Relaxed point defects in In2TeO5 (P21/c)

Each is one defect in a periodic cell, named by the atoms that it adds and removes. Nearby atoms may have rearranged, and its site needn't be the most stable one. Unless it was free, the lattice is the bulk crystal's, which may come from another functional.

Te in place of one O atom (In16O39Te9, charge -2), loosely relaxed in r2SCAN:
64
Lattice="8.2066 -5.3924 0.0118 8.2066 5.3924 0.0118 3.7157 0 10.6247" pbc="T T T"
In 6.398 -2.537 0.047
In 6.556 2.879 0.047
O 3.697 -2.187 0.417
O 8.342 -1.32 0.358
O 8.449 4.086 0.37
O 13.958 -0.536 0.844
O 5.682 -0.676 0.966
Te 3.925 2.254 1.31
In 7.708 0.257 1.613
In 15.861 0.269 1.624
Te 3.872 -0.741 1.703
Te 12.349 -0.103 1.893
O 6.464 -3.392 1.953
O 9.64 1.491 1.969
O 6.747 2.055 2.005
O 9.317 -3.89 2.11
O 4.664 -1.248 3.415
O 7.84 -0.775 3.421
O 12.915 -1.049 3.496
O 15.994 -0.74 3.465
Te 10.12 2.229 3.633
Te 10.077 -3.142 3.655
In 6.494 -2.406 3.763
In 6.467 3.037 3.793
O 10.794 0.656 4.35
O 10.755 -4.717 4.394
O 8.472 2.036 4.547
O 8.43 -3.337 4.67
O 5.75 1.395 4.931
O 13.964 1.398 5.008
In 4.294 -0.137 5.288
In 7.618 0.168 5.275
In 15.835 0.176 5.347
In 12.517 -0.128 5.393
O 6.133 -1.32 5.697
O 14.351 -1.347 5.764
O 11.622 3.437 6.134
O 11.631 -1.945 6.196
O 9.098 -0.77 6.56
O 17.29 -0.8 6.616
In 13.643 -2.974 6.927
In 13.646 2.442 6.902
Te 10.006 -2.307 7.108
Te 10.026 3.062 7.104
O 4.107 0.797 7.206
O 7.31 1.227 7.154
O 12.301 0.82 7.278
O 15.45 1.155 7.286
O 13.667 -1.893 8.711
O 10.513 -1.486 8.735
Te 7.833 0.343 8.743
O 13.656 3.473 8.675
O 10.577 3.89 8.717
Te 16.03 0.284 8.857
In 4.182 -0.25 9.02
In 12.377 -0.254 9.068
O 8.951 1.782 9.164
O 8.937 -3.686 9.267
O 6.161 0.72 9.552
O 14.453 0.7 9.824
O 11.712 -4.04 10.276
O 11.774 1.359 10.302
In 13.479 -2.88 10.619
In 13.62 2.545 10.593

Te in place of one O atom (In16O39Te9, charge -4), loosely relaxed in r2SCAN:
64
Lattice="8.2066 -5.3924 0.0118 8.2066 5.3924 0.0118 3.7157 0 10.6247" pbc="T T T"
In 6.532 2.897 0.01
In 9.954 -2.742 0.109
In 9.773 2.387 0.166
O 8.297 -1.369 0.33
O 8.314 4.034 0.406
O 5.552 -0.794 0.769
O 13.868 -0.662 0.803
O 11.289 -1.738 1.403
O 11.187 3.539 1.451
In 7.598 0.207 1.561
In 15.999 0.293 1.653
Te 4.015 -0.338 1.821
Te 12.312 -0.243 1.814
O 6.381 -3.519 1.855
O 6.32 1.885 1.889
O 9.444 1.457 2.032
O 9.543 -3.786 2.097
O 7.746 -0.816 3.346
O 4.65 -1.229 3.386
O 12.931 -1.141 3.362
O 16.079 -0.855 3.392
Te 10.092 2.374 3.585
In 6.453 -2.464 3.665
In 6.477 2.93 3.711
Te 10.108 -3.103 3.811
O 11.136 0.89 4.019
O 2.717 0.635 4.166
O 8.371 -3.472 4.517
O 8.497 1.975 4.543
O 5.819 1.309 4.917
O 14 1.265 4.902
In 4.346 -0.179 5.314
In 12.456 -0.249 5.331
In 15.882 0.041 5.33
In 7.642 0.141 5.305
O 6.181 -1.412 5.586
O 14.459 -1.435 5.628
O 9.494 -0.635 5.895
O 11.696 3.322 5.998
O 11.837 -1.981 6.165
O 9.241 4.55 6.521
In 13.673 2.28 6.739
In 13.58 -2.918 6.885
Te 9.478 -2.223 7.034
Te 10.127 2.993 7.047
O 4.207 0.725 7.2
O 12.263 0.813 7.22
O 15.404 0.896 7.29
O 7.342 1.354 7.273
O 10.508 -1.612 8.642
O 10.839 3.802 8.605
O 13.741 -1.916 8.756
Te 6.492 -1.667 8.757
In 12.256 -0.389 8.938
Te 16.038 0.109 8.908
Te 8.156 0.846 8.939
In 4.195 -0.217 9.044
O 17.075 1.594 9.401
O 8.576 2.677 9.366
O 14.572 0.51 10.05
O 11.678 1.266 10.249
O 11.908 -4.054 10.328
O 6.759 0.978 10.299
In 10.246 -2.62 10.535

Te in place of one O atom (In16O39Te9, charge +3, atomic moments summing to 0.7 μB), loosely relaxed in r2SCAN:
64
Lattice="8.2066 -5.3924 0.0118 8.2066 5.3924 0.0118 3.7157 0 10.6247" pbc="T T T"
In 9.887 -2.776 0.075
O 8.385 -1.313 0.255
O 8.59 4.055 0.338
O 5.667 -0.78 0.803
O 14.212 -0.576 0.843
Te 12.94 0.77 1.236
O 11.609 2.973 1.205
In 16.152 0.175 1.631
In 7.648 0.267 1.572
Te 3.994 -0.706 1.696
O 6.194 -3.558 1.918
Te 12.314 -2.739 1.931
O 9.427 1.466 1.939
O 6.386 2.065 1.867
O 9.428 -3.761 2.074
O 12.913 -1.371 3.154
O 7.67 -0.814 3.348
O 4.58 -1.225 3.387
O 16.1 -0.772 3.468
Te 10.097 2.16 3.557
Te 10.021 -3.125 3.77
In 6.402 -2.405 3.842
In 6.613 2.994 3.793
O 10.904 0.581 4.07
O 10.666 -4.722 4.466
O 8.488 1.933 4.543
O 8.31 -3.362 4.622
O 5.776 1.361 4.897
O 13.929 1.354 4.962
In 12.453 -0.158 5.247
In 4.248 -0.095 5.339
In 7.573 0.125 5.295
In 15.81 0.15 5.355
O 14.259 -1.325 5.62
O 6.063 -1.337 5.722
O 11.546 3.465 6.031
O 11.628 -1.99 6.117
O 9.148 -0.713 6.467
O 17.057 -0.951 6.73
In 13.676 -2.945 6.816
In 13.606 2.412 6.914
Te 9.981 -2.273 6.993
Te 10.05 3.055 7.103
O 12.238 0.809 7.179
O 7.303 1.288 7.225
O 4.192 0.869 7.271
O 15.292 0.943 7.38
O 14.036 -1.626 8.582
O 10.565 -1.538 8.637
O 10.718 3.944 8.637
O 13.811 3.439 8.715
Te 15.578 -0.283 8.761
Te 7.912 0.583 8.85
In 4.348 -0.252 9.017
In 12.284 -0.181 8.982
O 8.704 2.174 9.425
O 6.298 0.841 9.829
O 14.307 0.524 9.923
O 16.923 1.528 10.138
O 11.878 -4.036 10.333
O 11.669 1.33 10.284
In 10.365 -2.548 10.497
In 10.398 2.983 10.535
In 13.613 2.439 10.583

Te in place of one O atom (In16O39Te9, charge +1, atomic moments summing to 0.7 μB), loosely relaxed in r2SCAN:
64
Lattice="8.2066 -5.3924 0.0118 8.2066 5.3924 0.0118 3.7157 0 10.6247" pbc="T T T"
O 8.259 -1.388 0.339
O 8.504 3.996 0.346
O 14.148 -0.532 0.754
O 5.653 -0.813 0.854
O 11.51 3.167 1.18
Te 11.865 -2.361 1.308
In 16.085 0.133 1.637
In 7.681 0.229 1.593
Te 4.009 -0.618 1.767
Te 12.836 0.299 1.861
O 9.514 1.418 1.944
O 6.467 1.962 1.917
O 14.406 1.696 2.029
O 9.322 -3.791 2.07
O 4.605 -1.306 3.408
O 7.737 -0.84 3.391
O 13.246 -0.717 3.383
O 16.144 -0.847 3.476
Te 10.068 2.244 3.539
Te 10.057 -3.152 3.673
In 6.466 -2.436 3.822
In 6.53 2.975 3.751
O 11.033 0.758 4.09
O 2.664 0.65 4.154
O 8.486 1.928 4.535
O 8.454 -3.392 4.672
O 5.748 1.362 4.907
O 14.027 1.387 5.047
In 4.27 -0.156 5.32
In 7.582 0.138 5.303
In 12.511 -0.106 5.371
In 15.831 0.111 5.364
O 14.319 -1.377 5.68
O 6.103 -1.329 5.715
O 11.594 -1.975 6.059
O 11.633 3.398 6.115
O 9.151 -0.705 6.482
O 17.357 -0.772 6.566
In 13.618 -2.984 6.856
In 13.675 2.427 6.94
Te 9.984 -2.269 7.031
Te 10.041 3.081 7.08
O 4.116 0.777 7.225
O 12.29 0.827 7.247
O 7.289 1.253 7.238
O 15.504 1.169 7.313
O 13.622 -1.908 8.624
O 10.528 -1.528 8.674
O 13.779 3.442 8.727
O 10.624 3.866 8.7
Te 7.842 0.451 8.847
Te 16.014 0.312 8.906
In 4.245 -0.32 9.001
In 12.345 -0.278 9.013
O 8.672 2 9.505
O 16.83 1.824 9.629
O 14.38 0.595 9.814
O 6.193 0.652 9.751
O 11.712 -4.129 10.301
O 11.736 1.286 10.276
In 13.43 -2.875 10.48
In 10.223 -2.618 10.604
In 13.62 2.441 10.597
In 10.361 2.852 10.616

Te in place of one O atom (In16O39Te9, charge +5, atomic moments summing to 0.7 μB), loosely relaxed in r2SCAN:
64
Lattice="8.2066 -5.3924 0.0118 8.2066 5.3924 0.0118 3.7157 0 10.6247" pbc="T T T"
O 8.404 -1.377 0.233
O 8.495 4.03 0.331
O 5.722 -0.797 0.836
O 13.945 -0.729 0.915
O 11.615 3.025 1.184
Te 12.861 0.84 1.26
In 7.719 0.173 1.566
In 16.131 0.178 1.62
Te 4.043 -0.681 1.72
O 9.526 -3.753 1.938
O 6.214 -3.61 1.893
Te 12.574 -2.543 1.905
O 6.168 2.147 1.853
O 9.377 1.512 1.959
O 12.913 -1.487 3.394
O 4.617 -1.256 3.392
O 7.697 -0.805 3.363
O 16.077 -0.731 3.456
Te 10.142 2.157 3.561
Te 10.06 -3.131 3.664
In 6.426 -2.396 3.844
In 6.71 3.005 3.926
O 10.952 0.565 4.032
O 2.62 0.676 4.209
O 8.406 -3.359 4.546
O 8.551 1.95 4.588
O 5.843 1.358 4.917
O 13.966 1.365 4.972
In 4.285 -0.096 5.324
In 12.456 -0.141 5.309
In 7.611 0.129 5.329
In 15.805 0.205 5.363
O 6.097 -1.332 5.735
O 14.291 -1.295 5.705
O 11.579 3.451 5.989
O 11.61 -2.002 6.082
O 9.182 -0.678 6.474
O 17.155 -0.835 6.625
In 13.671 -2.941 6.832
In 13.611 2.428 6.922
Te 9.973 -2.268 6.977
Te 10.033 3.098 6.998
O 12.224 0.84 7.207
O 4.186 0.87 7.244
O 7.355 1.385 7.285
O 15.273 0.969 7.41
O 10.57 -1.56 8.629
O 14.001 -1.647 8.628
O 10.672 3.948 8.57
O 13.759 3.412 8.744
Te 15.56 -0.261 8.776
Te 7.9 0.618 8.9
In 4.3 -0.292 8.961
In 12.267 -0.19 8.98
O 8.536 2.179 9.739
O 6.229 0.768 9.806
O 14.315 0.51 9.985
O 16.886 1.484 10.142
O 11.745 -4.129 10.301
O 11.631 1.276 10.346
In 10.423 2.971 10.412
In 13.473 -2.899 10.516
In 10.316 -2.556 10.473
In 13.591 2.446 10.61

Te in place of one O atom (In16O39Te9, charge -1, atomic moments summing to 0.6 μB), loosely relaxed in r2SCAN:
64
Lattice="8.2066 -5.3924 0.0118 8.2066 5.3924 0.0118 3.7157 0 10.6247" pbc="T T T"
In 6.473 -2.556 0.033
In 6.539 2.885 0.032
O 8.298 -1.321 0.344
O 8.446 4.075 0.375
O 5.602 -0.659 0.847
O 14.027 -0.465 0.828
O 11.653 3.113 0.935
Te 12.09 -2.801 1.208
In 7.678 0.256 1.605
In 15.924 0.259 1.638
Te 3.917 -0.65 1.744
O 6.437 -3.412 1.947
Te 12.485 -0.006 1.921
O 9.578 1.425 1.976
O 6.666 2.034 1.986
O 9.358 -3.879 2.071
O 4.61 -1.292 3.388
O 7.79 -0.797 3.404
O 13.004 -0.985 3.493
O 16.043 -0.775 3.472
Te 10.081 -3.131 3.625
Te 10.085 2.225 3.594
In 6.486 -2.438 3.775
In 6.495 3.012 3.797
O 2.649 0.69 4.245
O 10.906 0.694 4.243
O 8.487 1.991 4.569
O 8.455 -3.373 4.652
O 5.743 1.374 4.913
O 13.987 1.383 5.028
In 4.281 -0.146 5.31
In 7.594 0.141 5.279
In 12.525 -0.133 5.41
In 15.844 0.15 5.363
O 6.109 -1.338 5.682
O 14.367 -1.368 5.759
O 11.623 3.425 6.131
O 11.629 -1.97 6.152
O 9.124 -0.776 6.518
O 17.336 -0.757 6.619
In 13.641 -2.987 6.908
In 13.652 2.439 6.917
Te 10.012 -2.314 7.086
Te 10.023 3.073 7.105
O 4.114 0.784 7.225
O 7.27 1.171 7.165
O 12.287 0.834 7.268
O 15.453 1.157 7.302
O 13.641 -1.871 8.663
O 10.525 -1.499 8.709
Te 7.85 0.296 8.741
O 13.715 3.449 8.71
O 10.594 3.876 8.723
Te 16.026 0.337 8.897
In 4.224 -0.28 9.028
In 12.349 -0.24 9.047
O 8.979 1.719 9.155
O 8.795 -3.546 9.372
O 6.22 0.678 9.639
O 14.432 0.677 9.858
O 11.734 -4.056 10.26
O 11.736 1.348 10.301
In 13.456 -2.857 10.535
In 13.558 2.506 10.62

Te in place of one In atom (In15O40Te9, charge +3), loosely relaxed in r2SCAN:
64
Lattice="8.2066 -5.3924 0.0118 8.2066 5.3924 0.0118 3.7157 0 10.6247" pbc="T T T"
In 9.923 2.527 0.05
In 6.517 2.774 0.034
O 8.407 -1.388 0.373
O 8.401 4.176 0.596
O 5.758 -0.763 0.911
O 14.089 -0.636 0.98
O 11.548 -1.937 1.152
O 11.463 3.396 1.227
Te 15.862 0.273 1.523
In 7.751 0.245 1.641
Te 4.118 -0.471 1.817
O 9.371 -4.083 1.89
Te 12.284 -0.39 1.857
O 9.577 1.473 1.946
O 6.431 1.91 1.944
O 6.573 -3.6 1.959
O 15.884 -0.569 3.218
O 4.66 -1.269 3.431
O 12.828 -1.235 3.417
O 7.805 -0.814 3.442
Te 10.064 -3.265 3.545
Te 10.136 2.256 3.565
In 6.453 2.938 3.731
In 6.498 -2.402 3.84
O 2.706 0.595 4.096
O 10.996 0.684 4.068
O 8.485 2.029 4.482
O 8.509 -3.435 4.577
O 5.776 1.362 4.971
O 14.018 1.382 4.993
In 7.622 0.184 5.337
In 4.31 -0.142 5.363
In 12.513 -0.112 5.357
In 15.806 0.191 5.426
O 14.394 -1.354 5.606
O 6.143 -1.333 5.761
O 11.614 -1.964 6.043
O 11.645 3.449 6.218
O 17.403 -0.658 6.541
O 9.207 -0.593 6.536
In 13.65 -2.923 6.887
Te 10.016 -2.183 7.048
In 13.646 2.461 6.972
Te 10.016 3.183 7.139
O 12.356 0.816 7.247
O 4.092 0.863 7.241
O 7.281 1.282 7.271
O 15.487 1.263 7.334
O 13.723 -1.858 8.674
O 10.633 -1.471 8.687
O 13.68 3.489 8.817
O 10.588 3.924 8.803
Te 7.781 0.484 8.889
Te 16.073 0.479 8.939
In 4.225 -0.251 8.967
In 12.434 -0.215 9.048
O 8.644 -3.359 9.584
O 8.589 2.014 9.565
O 6.118 0.776 9.798
O 14.449 0.685 9.888
O 11.781 1.367 10.327
O 11.569 -4.221 10.406
In 13.692 -2.734 10.575
In 10.262 -2.476 10.585

Te in place of one In atom (In15O40Te9, charge +1), loosely relaxed in r2SCAN:
64
Lattice="8.2066 -5.3924 0.0118 8.2066 5.3924 0.0118 3.7157 0 10.6247" pbc="T T T"
In 9.877 2.57 0.019
In 6.563 2.849 0.025
O 8.379 -1.328 0.345
O 8.385 4.074 0.428
O 5.671 -0.706 0.783
O 13.874 -0.715 0.837
O 11.416 -1.98 1.21
O 11.424 3.415 1.221
In 7.72 0.272 1.565
In 15.891 0.313 1.558
Te 4.072 -0.426 1.761
Te 12.26 -0.43 1.79
O 9.567 -3.952 1.903
O 6.37 -3.469 1.9
O 9.548 1.488 1.947
O 6.366 1.883 1.895
O 4.631 -1.2 3.391
O 12.82 -1.212 3.426
O 7.744 -0.721 3.383
O 15.796 -0.727 3.438
Te 10.116 -3.13 3.508
Te 10.065 2.3 3.561
In 6.483 -2.385 3.675
In 6.393 2.884 3.687
O 2.661 0.702 4.193
O 10.965 0.789 4.164
O 8.437 -3.306 4.342
O 8.43 1.992 4.465
O 14.159 1.241 4.936
O 5.754 1.39 5.004
In 4.267 -0.157 5.342
In 12.459 -0.115 5.34
In 7.611 0.145 5.305
Te 15.782 0.083 5.275
O 6.133 -1.397 5.641
O 14.41 -1.29 5.664
O 11.721 -1.961 6.149
O 11.676 3.374 6.146
O 9.241 -0.707 6.416
O 9.01 4.236 6.628
In 13.676 -2.979 6.948
In 13.689 2.484 6.962
Te 10.068 -2.24 7.056
O 4.144 0.783 7.241
O 12.407 0.823 7.226
O 7.301 1.192 7.242
Te 10.141 2.901 7.189
O 15.414 1.155 7.323
O 13.773 -1.871 8.698
O 10.604 -1.442 8.671
O 10.665 3.846 8.741
O 13.785 3.526 8.757
Te 7.859 0.427 8.876
Te 16.081 0.419 8.928
In 4.225 -0.26 9.049
In 12.458 -0.241 9.043
O 8.727 -3.387 9.396
O 8.732 1.972 9.433
O 6.255 0.739 9.826
O 14.49 0.709 9.924
O 11.752 -4.035 10.248
O 11.78 1.352 10.265
In 13.584 -2.822 10.606
In 10.262 -2.529 10.61

Te in place of one In atom (In15O40Te9, charge +2, atomic moments summing to 0.9 μB), loosely relaxed in r2SCAN:
64
Lattice="8.2066 -5.3924 0.0118 8.2066 5.3924 0.0118 3.7157 0 10.6247" pbc="T T T"
In 9.865 2.565 0.014
In 6.558 2.825 0.011
O 8.376 -1.331 0.351
O 8.353 4.068 0.405
O 13.85 -0.752 0.841
O 5.664 -0.713 0.786
O 11.418 3.397 1.214
O 11.38 -2.036 1.305
In 7.724 0.253 1.585
In 15.865 0.294 1.557
Te 12.25 -0.474 1.825
Te 4.059 -0.437 1.751
O 9.509 -3.949 1.947
O 6.354 -3.488 1.908
O 9.563 1.452 1.929
O 6.403 1.882 1.908
O 4.629 -1.195 3.386
O 7.793 -0.795 3.399
Te 10.08 -3.153 3.544
O 12.85 -1.235 3.457
O 15.836 -0.691 3.507
Te 10.096 2.272 3.53
In 6.45 -2.393 3.673
In 6.437 2.882 3.697
O 10.976 0.752 4.133
O 2.721 0.719 4.161
O 8.412 -3.459 4.484
O 8.462 1.985 4.463
O 14.122 1.238 4.947
O 5.8 1.399 5.018
In 4.311 -0.127 5.328
In 7.634 0.127 5.308
Te 15.743 0.13 5.311
In 12.43 -0.136 5.358
O 6.13 -1.412 5.641
O 14.447 -1.28 5.715
O 11.636 3.421 6.12
O 11.76 -1.978 6.186
O 9.282 -0.718 6.394
O 17.267 -0.837 6.484
In 13.689 -2.995 6.982
In 13.648 2.493 6.966
Te 10.091 -2.245 7.067
Te 10.06 3.057 7.105
O 4.153 0.775 7.239
O 12.383 0.836 7.225
O 15.454 1.125 7.218
O 7.321 1.191 7.241
O 13.78 -1.866 8.718
O 10.594 -1.44 8.686
O 10.581 3.933 8.681
O 13.756 3.523 8.753
Te 7.873 0.438 8.881
Te 16.087 0.398 8.908
In 4.222 -0.247 9.05
In 12.442 -0.247 9.043
O 8.742 -3.421 9.359
O 8.745 1.997 9.401
O 6.265 0.749 9.83
O 14.486 0.734 9.838
O 11.746 -4.036 10.261
O 11.78 1.349 10.262
In 13.575 -2.826 10.625
In 10.258 -2.529 10.618

In in place of one O atom (In17O39Te8, charge +1), loosely relaxed in r2SCAN:
64
Lattice="8.2066 -5.3924 0.0118 8.2066 5.3924 0.0118 3.7157 0 10.6247" pbc="T T T"
In 9.795 -2.855 0.022
O 8.351 -1.312 0.343
O 8.497 4.094 0.368
O 5.593 -0.711 0.768
O 13.894 -0.724 0.897
O 11.527 3.089 1.211
In 12.354 -2.627 1.327
In 7.588 0.268 1.561
In 15.889 0.261 1.603
Te 3.969 -0.639 1.743
O 6.179 2.012 1.843
O 6.549 -3.371 1.885
O 9.47 -3.943 1.984
O 9.308 1.596 1.98
Te 12.489 0.215 2.075
O 12.705 -1.324 3.336
O 4.623 -1.265 3.381
O 15.961 -0.806 3.418
O 7.695 -0.725 3.379
Te 10.067 -3.16 3.594
Te 10.02 2.308 3.562
In 6.479 -2.438 3.742
In 6.432 3 3.762
O 10.974 0.737 4.003
O 2.718 0.688 4.148
O 8.457 -3.407 4.565
O 8.5 2.008 4.635
O 5.787 1.378 4.936
O 13.983 1.358 4.987
In 4.307 -0.15 5.306
In 12.463 -0.141 5.347
In 15.796 0.136 5.342
In 7.588 0.158 5.312
O 6.126 -1.355 5.681
O 14.282 -1.343 5.69
O 11.598 -1.991 6.106
O 11.619 3.392 6.051
O 9.184 -0.667 6.452
O 17.372 -0.72 6.492
In 13.635 -2.949 6.908
In 13.671 2.415 6.913
Te 9.978 -2.232 7.057
Te 10.042 3.149 7.054
O 4.169 0.786 7.199
O 12.297 0.807 7.233
O 15.506 1.189 7.279
O 7.329 1.319 7.281
O 10.645 3.982 8.647
O 13.701 -1.94 8.732
O 10.558 -1.465 8.678
O 13.738 3.459 8.71
Te 16.036 0.403 8.911
Te 7.913 0.539 8.884
In 12.423 -0.27 9.022
In 4.311 -0.236 9.002
O 8.655 -3.447 9.522
O 8.648 2.105 9.65
O 14.37 0.695 9.75
O 6.273 0.667 9.81
O 11.761 -4.072 10.242
O 11.722 1.319 10.278
In 10.471 2.966 10.529
In 10.273 -2.549 10.582
In 13.612 2.496 10.602

In in place of one O atom (In17O39Te8, charge +3), loosely relaxed in r2SCAN:
64
Lattice="8.2066 -5.3924 0.0118 8.2066 5.3924 0.0118 3.7157 0 10.6247" pbc="T T T"
In 9.766 -2.897 0.022
O 8.494 4.007 0.347
O 8.296 -1.412 0.369
O 13.724 -0.773 0.765
O 5.676 -0.87 0.875
In 12.389 -2.663 1.227
O 11.504 3.102 1.277
In 16.015 0.123 1.619
In 7.621 0.226 1.572
Te 4.029 -0.661 1.79
O 6.175 2.026 1.83
O 9.354 -3.85 2.01
Te 12.706 0.418 1.951
O 9.356 1.531 1.969
O 14.291 1.549 2.082
O 12.944 -0.914 3.283
O 4.628 -1.317 3.431
O 16.031 -0.855 3.437
O 7.701 -0.799 3.38
Te 10.04 2.401 3.495
Te 10.09 -3.147 3.605
O 11.302 1.023 3.85
In 6.47 2.985 3.772
In 6.488 -2.425 3.867
O 2.784 0.681 4.033
O 8.5 -3.407 4.601
O 8.599 1.945 4.628
O 5.807 1.364 4.925
O 14.042 1.353 5.011
In 4.295 -0.15 5.333
In 12.476 -0.106 5.348
In 7.606 0.161 5.323
In 15.817 0.123 5.372
O 14.289 -1.358 5.677
O 6.135 -1.332 5.744
O 11.59 -1.991 6.013
O 11.646 3.372 6.058
O 17.44 -0.699 6.436
O 9.225 -0.629 6.432
In 13.64 -2.955 6.901
In 13.678 2.412 6.946
Te 9.981 -2.226 6.993
Te 10.039 3.135 7.005
O 4.147 0.8 7.217
O 12.322 0.793 7.243
O 15.514 1.198 7.326
O 7.331 1.317 7.304
O 10.569 -1.513 8.639
O 10.636 3.934 8.629
O 13.676 -1.988 8.744
O 13.757 3.436 8.746
Te 16.042 0.346 8.917
Te 7.845 0.483 8.893
In 4.279 -0.278 8.988
In 12.418 -0.319 9.011
O 16.772 1.869 9.715
O 8.616 2.005 9.748
O 14.404 0.558 9.845
O 6.206 0.651 9.824
O 11.675 -4.155 10.35
O 11.745 1.236 10.29
In 10.254 -2.595 10.507
In 10.496 2.874 10.462
In 13.651 2.425 10.594

In in place of one O atom (In17O39Te8, charge +5), loosely relaxed in r2SCAN:
64
Lattice="8.2066 -5.3924 0.0118 8.2066 5.3924 0.0118 3.7157 0 10.6247" pbc="T T T"
O 8.2 -1.356 0.278
O 8.295 4.03 0.395
O 13.303 -1.082 0.703
O 5.664 -1.028 1.054
O 11.406 3.032 1.279
In 7.629 0.182 1.586
O 10.534 -2.35 1.721
Te 3.945 -0.744 1.76
In 16.049 0.164 1.789
In 12.555 -2.938 1.85
Te 12.572 0.246 1.889
O 14.155 1.342 2.029
O 9.347 1.454 1.968
O 6.306 1.914 2.02
O 12.883 -1.103 3.244
O 8.472 -3.741 3.375
O 7.763 -0.937 3.396
O 4.443 -1.26 3.488
Te 10.049 2.253 3.522
O 7.967 4.424 3.472
O 11.383 -3.929 3.63
Te 9.98 -2.613 3.569
In 6.317 -2.407 3.747
O 11.226 0.825 3.898
In 6.675 2.881 3.927
O 8.567 1.82 4.627
O 14.121 1.349 4.938
O 5.848 1.324 5.055
In 12.563 -0.119 5.344
In 15.855 0.178 5.304
In 4.256 -0.058 5.359
In 7.611 0.061 5.42
O 6.083 -1.358 5.683
O 14.407 -1.346 5.691
O 11.758 -1.95 6.149
O 11.673 3.459 6.115
O 17.675 -0.399 6.195
O 9.254 -0.772 6.396
In 13.663 -2.933 6.923
Te 9.99 3.353 6.918
Te 10.093 -2.32 6.98
In 13.682 2.471 6.976
O 12.337 0.864 7.18
O 15.562 1.313 7.249
O 4.077 0.865 7.282
O 7.341 1.294 7.452
O 10.474 4.023 8.631
O 13.696 -1.806 8.656
O 10.528 -1.595 8.658
Te 15.904 0.341 8.847
O 13.691 3.521 8.786
In 12.283 -0.213 8.95
In 4.152 -0.257 9.054
Te 7.708 0.456 9.077
O 14.268 0.677 9.73
O 16.796 1.705 9.738
O 6.03 0.7 9.927
O 8.36 1.885 10.189
O 11.587 1.295 10.283
In 13.392 -2.761 10.427
In 10.179 -2.639 10.523
In 10.281 2.903 10.463
O 11.715 -4.107 10.593
In 13.479 2.461 10.609

In in place of one O atom (In17O39Te8, charge -1), loosely relaxed in r2SCAN:
64
Lattice="8.2066 -5.3924 0.0118 8.2066 5.3924 0.0118 3.7157 0 10.6247" pbc="T T T"
In 9.934 -2.705 0.059
O 8.287 -1.256 0.305
O 8.542 4.101 0.36
O 5.494 -0.724 0.73
O 14.044 -0.604 0.861
O 11.644 2.861 1.175
In 7.557 0.285 1.534
In 12.3 -3.056 1.602
In 15.95 0.282 1.601
Te 3.843 -0.722 1.724
O 6.355 2.075 1.843
O 6.639 -3.331 1.897
Te 12.524 0.106 1.951
O 9.333 1.539 1.978
O 9.538 -4.131 2.097
O 12.763 -1.333 3.327
O 4.565 -1.29 3.386
O 15.989 -0.789 3.433
O 7.64 -0.68 3.377
Te 10.061 2.252 3.552
Te 10.116 -3.292 3.658
In 6.467 -2.421 3.733
In 6.483 3.003 3.77
O 10.928 0.67 4.051
O 2.488 0.545 4.496
O 8.435 -3.361 4.607
O 8.519 2.014 4.633
O 5.786 1.377 4.942
O 13.974 1.36 4.968
In 4.304 -0.163 5.297
In 12.487 -0.168 5.291
In 7.589 0.16 5.314
In 15.826 0.154 5.33
O 6.114 -1.361 5.681
O 14.308 -1.343 5.68
O 11.587 3.381 6.04
O 11.597 -2.012 6.066
O 9.166 -0.717 6.436
O 17.256 -0.814 6.605
In 13.655 -2.954 6.908
In 13.661 2.398 6.902
Te 9.983 -2.279 7.022
Te 10.052 3.108 7.094
O 4.204 0.768 7.207
O 12.277 0.799 7.183
O 15.497 1.168 7.27
O 7.358 1.297 7.279
O 10.553 -1.501 8.637
O 10.681 3.994 8.645
O 13.685 -1.875 8.659
O 13.741 3.443 8.691
Te 16.013 0.343 8.894
Te 7.978 0.503 8.883
In 4.37 -0.207 9.038
In 12.385 -0.249 8.995
O 8.745 -3.543 9.443
O 14.353 0.706 9.714
O 8.691 2.068 9.663
O 6.354 0.6 9.81
O 11.722 1.37 10.231
O 11.87 -4.006 10.263
In 10.281 -2.558 10.583
In 13.634 2.498 10.614
In 10.448 3.018 10.55

In in place of one O atom (In17O39Te8, charge -3), loosely relaxed in r2SCAN:
64
Lattice="8.2066 -5.3924 0.0118 8.2066 5.3924 0.0118 3.7157 0 10.6247" pbc="T T T"
In 6.446 2.926 0.036
O 8.227 -1.272 0.283
O 8.383 4.106 0.375
O 5.549 -0.676 0.725
O 14.061 -0.292 0.878
O 11.456 3.253 1.123
In 12.147 -2.64 1.153
In 7.645 0.277 1.58
In 15.96 0.338 1.664
Te 3.977 -0.547 1.769
O 6.532 -3.295 1.945
Te 12.467 0.053 1.935
O 9.523 1.447 1.992
O 9.442 -3.915 2.066
O 6.524 1.952 2.058
O 4.693 -1.255 3.359
O 7.777 -0.706 3.399
Te 10.441 -3.124 3.473
O 12.982 -0.993 3.501
O 16.05 -0.767 3.458
Te 10.108 2.233 3.595
In 6.661 -2.454 3.82
In 6.504 3.05 3.799
O 2.665 0.59 4.247
O 10.84 0.682 4.296
O 8.51 2.063 4.599
O 8.424 -3.348 4.73
O 5.733 1.417 4.936
O 13.921 1.416 5.019
In 4.313 -0.154 5.3
In 7.593 0.2 5.255
In 15.876 0.215 5.342
In 12.522 -0.119 5.402
O 6.125 -1.312 5.703
O 14.385 -1.327 5.748
O 11.636 -1.975 6.102
O 11.6 3.424 6.084
O 9.138 -0.74 6.442
O 17.297 -0.767 6.631
In 13.63 -2.965 6.897
Te 9.972 -2.326 6.942
In 13.628 2.45 6.901
Te 10.013 3.077 7.086
O 4.118 0.781 7.216
O 7.237 1.166 7.156
O 12.226 0.866 7.253
O 15.4 1.165 7.34
O 13.587 -1.799 8.592
O 10.487 -1.562 8.609
Te 7.828 0.179 8.674
O 13.678 3.448 8.705
O 10.611 3.88 8.683
Te 15.948 0.361 8.947
In 4.225 -0.251 9.04
In 12.251 -0.214 9.024
O 9.022 1.522 9.104
O 8.649 -3.497 9.473
O 6.264 0.604 9.666
O 14.339 0.708 9.873
O 11.767 -4.007 10.224
O 11.695 1.401 10.307
In 13.518 -2.78 10.531
In 10.205 -2.566 10.609
In 13.497 2.551 10.637
